Relaxed surfaces of In3GaBi4 (P-43m)

Miller indices refer to the conventional cell with roughly a = 6.4 Å. A slab's termination, or an adsorbate's site, needn't be the most stable one. Unless it was free, the lattice is the bulk crystal's, which may come from another functional.

A (221) slab with H added as an adsorbate (Bi16Ga4HIn12), relaxed in RPBE with the first 18 atoms held:
33
Lattice="9.376 0 0 4.688 14.0639 0 0 0 23.1116" pbc="T T F"
Bi 9.376 0.485 6.056
Ga 4.688 8.918 6.947
Bi 6.993 10.666 6.894
Bi 11.759 10.666 6.894
In 2.575 1.368 7.36
In 6.801 1.368 7.36
Bi 9.376 13.145 7.355
In 4.688 12.239 8.071
Bi 9.376 6.93 8.276
Bi 4.688 6.723 8.773
Ga 9.376 1.563 9.107
In 7.032 8.595 9.107
In 11.72 8.595 9.107
Bi 2.653 3.331 9.732
Bi 6.723 3.331 9.732
In 9.376 4.688 10.212
Bi 9.376 13.18 10.4
Bi 4.688 12.973 10.983
Ga 9.376 7.774 11.227
In 2.371 0.806 11.368
In 7.005 0.806 11.368
Bi 4.688 5.224 12.032
Bi 6.655 9.629 11.973
Bi 12.097 9.629 11.973
In 9.376 10.775 12.22
In 2.361 6.848 13.009
In 7.015 6.848 13.009
Bi 9.376 5.069 13.282
H 9.376 12.128 13.802
In 4.688 2.912 13.895
Ga 9.376 13.795 14.21
Bi 2.33 1.143 14.376
Bi 7.046 1.143 14.376

A (221) slab with H added as an adsorbate (Bi16Ga4HIn12), relaxed in RPBE with the first 19 atoms held:
33
Lattice="9.376 0 0 4.688 14.0639 0 0 0 23.1116" pbc="T T F"
Bi 2.356 0.948 6.288
Bi 7.02 0.948 6.288
In 4.688 2.724 6.696
Ga 9.376 13.485 6.7
Bi 9.376 5.063 7.335
In 2.401 6.79 7.642
In 6.975 6.79 7.642
In 9.376 10.956 8.019
Bi 4.688 5.083 8.593
Bi 6.723 9.582 8.67
Bi 12.029 9.582 8.67
In 2.344 0.781 9.295
In 7.032 0.781 9.295
Ga 9.376 7.813 9.295
Bi 4.688 12.973 9.629
Bi 9.376 13.18 10.212
In 9.376 4.688 10.4
Bi 2.653 3.331 10.879
Bi 6.723 3.331 10.879
Ga 9.376 1.592 11.369
In 7.184 8.936 11.61
In 11.568 8.936 11.61
Bi 4.688 7.016 11.886
Bi 9.376 7.01 12.312
In 4.688 12.497 12.612
Bi 9.376 13.475 13.241
In 2.411 1.506 13.325
In 6.965 1.506 13.325
Ga 4.688 9.441 13.568
H 4.688 6.549 13.668
Bi 7.057 10.98 13.827
Bi 11.695 10.98 13.827
Bi 9.376 0.595 14.797

A (221) slab with OH added as an adsorbate (Bi16Ga4HIn12O), relaxed in RPBE with the first 18 atoms held:
34
Lattice="9.376 0 0 4.688 14.0639 0 0 0 23.1116" pbc="T T F"
Bi 9.376 0.485 6.056
Ga 4.688 8.918 6.947
Bi 6.993 10.666 6.894
Bi 11.759 10.666 6.894
In 2.575 1.368 7.36
In 6.801 1.368 7.36
Bi 9.376 13.145 7.355
In 4.688 12.239 8.071
Bi 9.376 6.93 8.276
Bi 4.688 6.723 8.773
Ga 9.376 1.563 9.107
In 7.032 8.595 9.107
In 11.72 8.595 9.107
Bi 2.653 3.331 9.732
Bi 6.723 3.331 9.732
In 9.376 4.688 10.212
Bi 9.376 13.18 10.4
Bi 4.688 12.973 10.983
Ga 9.363 7.749 11.219
In 2.378 0.8 11.373
In 7.011 0.81 11.387
Bi 4.674 5.293 12.005
Bi 6.637 9.643 11.967
Bi 12.088 9.616 11.968
In 9.361 10.749 12.184
In 2.331 6.849 13.028
In 7.012 6.871 13.018
Bi 9.353 5.062 13.293
In 4.675 2.966 13.821
O 9.634 11.958 14.201
Bi 2.376 1.126 14.381
Bi 7.116 1.326 14.376
Ga 9.483 13.899 14.386
H 10.543 11.718 14.463
